Relaxed surfaces of Ni43Al2Au14 (P-3)

Miller indices refer to the conventional cell with roughly a = 5.0 Å, c = 34.4 Å. A slab's termination, or an adsorbate's site, needn't be the most stable one. Unless it was free, the lattice is the bulk crystal's, which may come from another functional.

A (0001) slab (2 Al, 14 Au and 43 Ni atoms, net moment 29.4 μB), relaxed in r2SCAN with the first 46 atoms held:
59
Lattice="4.9386 0 0 -2.4693 4.277 0 0 0 46.1918" pbc="T T F"
Au -0.808 1.402 11.765
Au 1.659 2.876 11.765
Au -0.851 4.276 11.765
Au 0.817 1.439 14.242
Au -1.632 2.85 14.242
Au 0.814 4.265 14.242
Ni 0 2.851 16.537
Ni 1.254 0.682 16.63
Ni 3.72 0.745 16.63
Ni 2.433 2.849 16.63
Ni 0.009 1.434 18.582
Ni 2.469 1.426 18.61
Ni -1.232 3.552 18.582
Ni 1.223 3.568 18.582
Ni 0 0 20.579
Ni -1.23 2.137 20.603
Ni 1.233 2.143 20.603
Ni -0.003 4.273 20.603
Ni 1.227 0.709 22.603
Ni 3.711 0.708 22.603
Ni 0 2.851 22.627
Ni 2.469 2.86 22.603
Ni 0 1.425 24.636
Al 2.469 1.426 24.631
Ni -1.236 3.565 24.636
Ni 1.235 3.565 24.636
Ni 0 0 26.662
Ni 2.469 0 26.662
Ni -1.235 2.138 26.662
Ni 1.235 2.138 26.662
Ni 1.234 0.712 28.687
Ni 3.705 0.712 28.687
Al 0 2.851 28.692
Ni 2.469 2.852 28.687
Ni 0 1.417 30.721
Ni 2.469 1.426 30.696
Ni -1.242 3.569 30.721
Ni 1.242 3.568 30.721
Ni 0 0 32.744
Ni 2.472 0.003 32.721
Ni 1.236 2.134 32.721
Ni 3.699 2.139 32.721
Ni 1.246 0.709 34.741
Ni 3.701 0.725 34.741
Ni 2.46 2.843 34.741
Ni 0 2.851 34.713
Au 3.324 0.002 7.079
Au 0.809 1.397 7.079
Au 3.275 2.878 7.079
Ni 0 0 9.431
Au 2.469 1.426 9.436
Au 0 2.851 9.433
Ni 0.035 1.427 36.694
Ni -1.251 3.533 36.694
Ni 1.216 3.594 36.694
Ni 2.469 1.426 36.774
Au 1.654 0.011 39.095
Au 4.102 1.427 39.095
Au 1.652 2.839 39.095

A (0001) slab with O added as an adsorbate (2 Al, 14 Au, 43 Ni and 1 O atoms, net moment 29.4 μB), relaxed in r2SCAN with the first 52 atoms held:
60
Lattice="4.9386 0 0 -2.4693 4.277 0 0 0 46.1918" pbc="T T F"
Au 3.324 0.002 5.829
Au 0.809 1.397 5.829
Au 3.275 2.878 5.829
Ni 0 0 8.181
Au 2.469 1.426 8.186
Au 0 2.851 8.183
Au -0.808 1.402 10.515
Au 1.659 2.876 10.515
Au -0.851 4.276 10.515
Au 0.817 1.439 12.992
Au -1.632 2.85 12.992
Au 0.814 4.265 12.992
Ni 0 2.851 15.287
Ni 1.254 0.682 15.38
Ni 3.72 0.745 15.38
Ni 2.433 2.849 15.38
Ni 0.009 1.434 17.332
Ni -1.232 3.552 17.332
Ni 1.223 3.568 17.332
Ni 2.469 1.426 17.36
Ni 0 0 19.329
Ni -1.23 2.137 19.353
Ni 1.233 2.143 19.353
Ni -0.003 4.273 19.353
Ni 1.227 0.709 21.353
Ni 3.711 0.708 21.353
Ni 0 2.851 21.377
Ni 2.469 2.86 21.353
Ni 0 1.425 23.386
Al 2.469 1.426 23.381
Ni -1.236 3.565 23.386
Ni 1.235 3.565 23.386
Ni 0 0 25.412
Ni 2.469 0 25.412
Ni -1.235 2.138 25.412
Ni 1.235 2.138 25.412
Ni 1.234 0.712 27.437
Ni 3.705 0.712 27.437
Al 0 2.851 27.442
Ni 2.469 2.852 27.437
Ni 2.469 1.426 29.446
Ni 0 1.417 29.471
Ni -1.242 3.569 29.471
Ni 1.242 3.568 29.471
Ni 0 0 31.494
Ni 2.472 0.003 31.471
Ni 1.236 2.134 31.471
Ni 3.699 2.139 31.471
Ni 1.246 0.709 33.491
Ni 3.701 0.725 33.491
Ni 2.46 2.843 33.491
Ni 0 2.851 33.463
Ni -0.002 1.43 35.439
Ni 2.474 1.412 35.46
Ni -1.23 3.56 35.503
Ni 1.25 3.564 35.458
Au 3.631 0.802 37.673
Au 1.196 2.242 37.658
Au -1.179 3.479 38.12
O 0.382 0.759 39.088

A (0001) slab with O added as an adsorbate (2 Al, 14 Au, 43 Ni and 1 O atoms, net moment 29.4 μB), relaxed in r2SCAN with the first 53 atoms held:
60
Lattice="4.9386 0 0 -2.4693 4.277 0 0 0 46.1918" pbc="T T F"
Au 1.654 0.011 5.846
Au 4.102 1.427 5.846
Au 1.652 2.839 5.846
Ni 0.035 1.427 8.248
Ni 2.469 1.426 8.167
Ni -1.251 3.533 8.248
Ni 1.216 3.594 8.248
Ni 1.246 0.709 10.201
Ni 3.701 0.725 10.201
Ni 2.46 2.843 10.201
Ni 0 2.851 10.228
Ni 0 0 12.197
Ni 2.472 0.003 12.221
Ni 1.236 2.134 12.221
Ni 3.699 2.139 12.221
Ni 0 1.417 14.221
Ni 2.469 1.426 14.246
Ni -1.242 3.569 14.221
Ni 1.242 3.568 14.221
Al 0 2.851 16.249
Ni 1.234 0.712 16.255
Ni 3.705 0.712 16.255
Ni 2.469 2.852 16.255
Ni 0 0 18.28
Ni 2.469 0 18.28
Ni -1.235 2.138 18.28
Ni 1.235 2.138 18.28
Ni 0 1.425 20.306
Al 2.469 1.426 20.311
Ni -1.236 3.565 20.306
Ni 1.235 3.565 20.306
Ni 1.227 0.709 22.339
Ni 3.711 0.708 22.339
Ni 0 2.851 22.315
Ni 2.469 2.86 22.339
Ni -1.23 2.137 24.339
Ni 1.233 2.143 24.339
Ni -0.003 4.273 24.339
Ni 0 0 24.363
Ni 2.469 1.426 26.332
Ni 0.009 1.434 26.36
Ni -1.232 3.552 26.36
Ni 1.223 3.568 26.36
Ni 1.254 0.682 28.312
Ni 3.72 0.745 28.312
Ni 2.433 2.849 28.312
Ni 0 2.851 28.405
Au 0.817 1.439 30.7
Au -1.632 2.85 30.7
Au 0.814 4.265 30.7
Au -0.808 1.402 33.177
Au 1.659 2.876 33.177
Au -0.851 4.276 33.177
Au 2.463 1.421 35.512
Au -0.005 2.847 35.514
Ni 2.493 4.217 35.539
Au 0.902 1.358 37.804
Au 0.819 4.161 37.806
Au 3.246 2.907 37.85
O 4.125 1.377 39.078

A (0001) slab with O2H added as an adsorbate (2 Al, 14 Au, 1 H, 43 Ni and 2 O atoms, net moment 29.5 μB), relaxed in r2SCAN with the first 52 atoms held:
62
Lattice="4.9386 0 0 -2.4693 4.277 0 0 0 46.1918" pbc="T T F"
Au 3.324 0.002 5.829
Au 0.809 1.397 5.829
Au 3.275 2.878 5.829
Ni 0 0 8.181
Au 2.469 1.426 8.186
Au 0 2.851 8.183
Au -0.808 1.402 10.515
Au 1.659 2.876 10.515
Au -0.851 4.276 10.515
Au 0.817 1.439 12.992
Au -1.632 2.85 12.992
Au 0.814 4.265 12.992
Ni 0 2.851 15.287
Ni 1.254 0.682 15.38
Ni 3.72 0.745 15.38
Ni 2.433 2.849 15.38
Ni 0.009 1.434 17.332
Ni -1.232 3.552 17.332
Ni 1.223 3.568 17.332
Ni 2.469 1.426 17.36
Ni 0 0 19.329
Ni -1.23 2.137 19.353
Ni 1.233 2.143 19.353
Ni -0.003 4.273 19.353
Ni 1.227 0.709 21.353
Ni 3.711 0.708 21.353
Ni 0 2.851 21.377
Ni 2.469 2.86 21.353
Ni 0 1.425 23.386
Al 2.469 1.426 23.381
Ni -1.236 3.565 23.386
Ni 1.235 3.565 23.386
Ni 0 0 25.412
Ni 2.469 0 25.412
Ni -1.235 2.138 25.412
Ni 1.235 2.138 25.412
Ni 1.234 0.712 27.437
Ni 3.705 0.712 27.437
Al 0 2.851 27.442
Ni 2.469 2.852 27.437
Ni 2.469 1.426 29.446
Ni 0 1.417 29.471
Ni -1.242 3.569 29.471
Ni 1.242 3.568 29.471
Ni 0 0 31.494
Ni 2.472 0.003 31.471
Ni 1.236 2.134 31.471
Ni 3.699 2.139 31.471
Ni 1.246 0.709 33.491
Ni 3.701 0.725 33.491
Ni 2.46 2.843 33.491
Ni 0 2.851 33.463
Ni -1.212 3.543 35.448
Ni 1.24 3.59 35.446
Ni -0.006 1.413 35.473
Ni 2.448 1.434 35.486
Au 0.939 2.481 37.703
Au 3.384 1.037 37.798
Au -1.532 3.873 37.889
O -0.246 0.493 39.692
O 0.52 1.67 40.087
H -0.161 2.205 40.524

A (0001) slab with O2H added as an adsorbate (2 Al, 14 Au, 1 H, 43 Ni and 2 O atoms, net moment 29.3 μB), relaxed in r2SCAN with the first 52 atoms held:
62
Lattice="4.9386 0 0 -2.4693 4.277 0 0 0 46.1918" pbc="T T F"
Au 3.324 0.002 5.829
Au 0.809 1.397 5.829
Au 3.275 2.878 5.829
Ni 0 0 8.181
Au 2.469 1.426 8.186
Au 0 2.851 8.183
Au -0.808 1.402 10.515
Au 1.659 2.876 10.515
Au -0.851 4.276 10.515
Au 0.817 1.439 12.992
Au -1.632 2.85 12.992
Au 0.814 4.265 12.992
Ni 0 2.851 15.287
Ni 1.254 0.682 15.38
Ni 3.72 0.745 15.38
Ni 2.433 2.849 15.38
Ni 0.009 1.434 17.332
Ni -1.232 3.552 17.332
Ni 1.223 3.568 17.332
Ni 2.469 1.426 17.36
Ni 0 0 19.329
Ni -1.23 2.137 19.353
Ni 1.233 2.143 19.353
Ni -0.003 4.273 19.353
Ni 1.227 0.709 21.353
Ni 3.711 0.708 21.353
Ni 0 2.851 21.377
Ni 2.469 2.86 21.353
Ni 0 1.425 23.386
Al 2.469 1.426 23.381
Ni -1.236 3.565 23.386
Ni 1.235 3.565 23.386
Ni 0 0 25.412
Ni 2.469 0 25.412
Ni -1.235 2.138 25.412
Ni 1.235 2.138 25.412
Ni 1.234 0.712 27.437
Ni 3.705 0.712 27.437
Al 0 2.851 27.442
Ni 2.469 2.852 27.437
Ni 2.469 1.426 29.446
Ni 0 1.417 29.471
Ni -1.242 3.569 29.471
Ni 1.242 3.568 29.471
Ni 0 0 31.494
Ni 2.472 0.003 31.471
Ni 1.236 2.134 31.471
Ni 3.699 2.139 31.471
Ni 1.246 0.709 33.491
Ni 3.701 0.725 33.491
Ni 2.46 2.843 33.491
Ni 0 2.851 33.463
Ni -1.241 3.555 35.444
Ni 0.001 1.427 35.469
Ni 2.478 1.417 35.468
Ni 1.229 3.579 35.462
Au 3.793 0.784 37.748
Au 1.307 2.202 37.692
Au -1.163 3.633 37.926
O -0.771 3.941 40.015
O 3.022 0.225 40.124
H 2.847 1.072 40.565

A (0001) slab with O2H added as an adsorbate (2 Al, 14 Au, 1 H, 43 Ni and 2 O atoms, net moment 29.3 μB), relaxed in r2SCAN with the first 53 atoms held:
62
Lattice="4.9386 0 0 -2.4693 4.277 0 0 0 46.1918" pbc="T T F"
Au 1.654 0.011 5.846
Au 4.102 1.427 5.846
Au 1.652 2.839 5.846
Ni 0.035 1.427 8.248
Ni 2.469 1.426 8.167
Ni -1.251 3.533 8.248
Ni 1.216 3.594 8.248
Ni 1.246 0.709 10.201
Ni 3.701 0.725 10.201
Ni 2.46 2.843 10.201
Ni 0 2.851 10.228
Ni 0 0 12.197
Ni 2.472 0.003 12.221
Ni 1.236 2.134 12.221
Ni 3.699 2.139 12.221
Ni 0 1.417 14.221
Ni 2.469 1.426 14.246
Ni -1.242 3.569 14.221
Ni 1.242 3.568 14.221
Al 0 2.851 16.249
Ni 1.234 0.712 16.255
Ni 3.705 0.712 16.255
Ni 2.469 2.852 16.255
Ni 0 0 18.28
Ni 2.469 0 18.28
Ni -1.235 2.138 18.28
Ni 1.235 2.138 18.28
Ni 0 1.425 20.306
Al 2.469 1.426 20.311
Ni -1.236 3.565 20.306
Ni 1.235 3.565 20.306
Ni 1.227 0.709 22.339
Ni 3.711 0.708 22.339
Ni 0 2.851 22.315
Ni 2.469 2.86 22.339
Ni -1.23 2.137 24.339
Ni 1.233 2.143 24.339
Ni -0.003 4.273 24.339
Ni 0 0 24.363
Ni 2.469 1.426 26.332
Ni 0.009 1.434 26.36
Ni -1.232 3.552 26.36
Ni 1.223 3.568 26.36
Ni 1.254 0.682 28.312
Ni 3.72 0.745 28.312
Ni 2.433 2.849 28.312
Ni 0 2.851 28.405
Au 0.817 1.439 30.7
Au -1.632 2.85 30.7
Au 0.814 4.265 30.7
Au -0.808 1.402 33.177
Au 1.659 2.876 33.177
Au -0.851 4.276 33.177
Ni 4.882 0.073 35.55
Au 2.464 1.444 35.501
Au 0.035 2.868 35.52
Au -1.631 3.1 37.731
Au 3.384 0.176 37.868
Au 0.811 1.629 37.911
O 2.143 1.031 39.691
O 2.931 2.166 40.155
H 2.261 2.693 40.616

A (0001) slab (2 Al, 14 Au and 43 Ni atoms, net moment 29.4 μB), relaxed in r2SCAN with the first 52 atoms held:
59
Lattice="4.9386 0 0 -2.4693 4.277 0 0 0 46.1918" pbc="T T F"
Au 3.324 0.002 5.829
Au 0.809 1.397 5.829
Au 3.275 2.878 5.829
Ni 0 0 8.181
Au 2.469 1.426 8.186
Au 0 2.851 8.183
Au -0.808 1.402 10.515
Au 1.659 2.876 10.515
Au -0.851 4.276 10.515
Au 0.817 1.439 12.992
Au -1.632 2.85 12.992
Au 0.814 4.265 12.992
Ni 0 2.851 15.287
Ni 1.254 0.682 15.38
Ni 3.72 0.745 15.38
Ni 2.433 2.849 15.38
Ni 0.009 1.434 17.332
Ni -1.232 3.552 17.332
Ni 1.223 3.568 17.332
Ni 2.469 1.426 17.36
Ni 0 0 19.329
Ni -1.23 2.137 19.353
Ni 1.233 2.143 19.353
Ni -0.003 4.273 19.353
Ni 1.227 0.709 21.353
Ni 3.711 0.708 21.353
Ni 0 2.851 21.377
Ni 2.469 2.86 21.353
Ni 0 1.425 23.386
Al 2.469 1.426 23.381
Ni -1.236 3.565 23.386
Ni 1.235 3.565 23.386
Ni 0 0 25.412
Ni 2.469 0 25.412
Ni -1.235 2.138 25.412
Ni 1.235 2.138 25.412
Ni 1.234 0.712 27.437
Ni 3.705 0.712 27.437
Al 0 2.851 27.442
Ni 2.469 2.852 27.437
Ni 2.469 1.426 29.446
Ni 0 1.417 29.471
Ni -1.242 3.569 29.471
Ni 1.242 3.568 29.471
Ni 0 0 31.494
Ni 2.472 0.003 31.471
Ni 1.236 2.134 31.471
Ni 3.699 2.139 31.471
Ni 1.246 0.709 33.491
Ni 3.701 0.725 33.491
Ni 2.46 2.843 33.491
Ni 0 2.851 33.463
Ni -1.236 3.563 35.437
Ni -0.001 1.428 35.472
Ni 2.466 1.428 35.472
Ni 1.231 3.572 35.472
Au 3.687 0.741 37.759
Au 1.217 2.167 37.753
Au -1.252 3.594 37.967
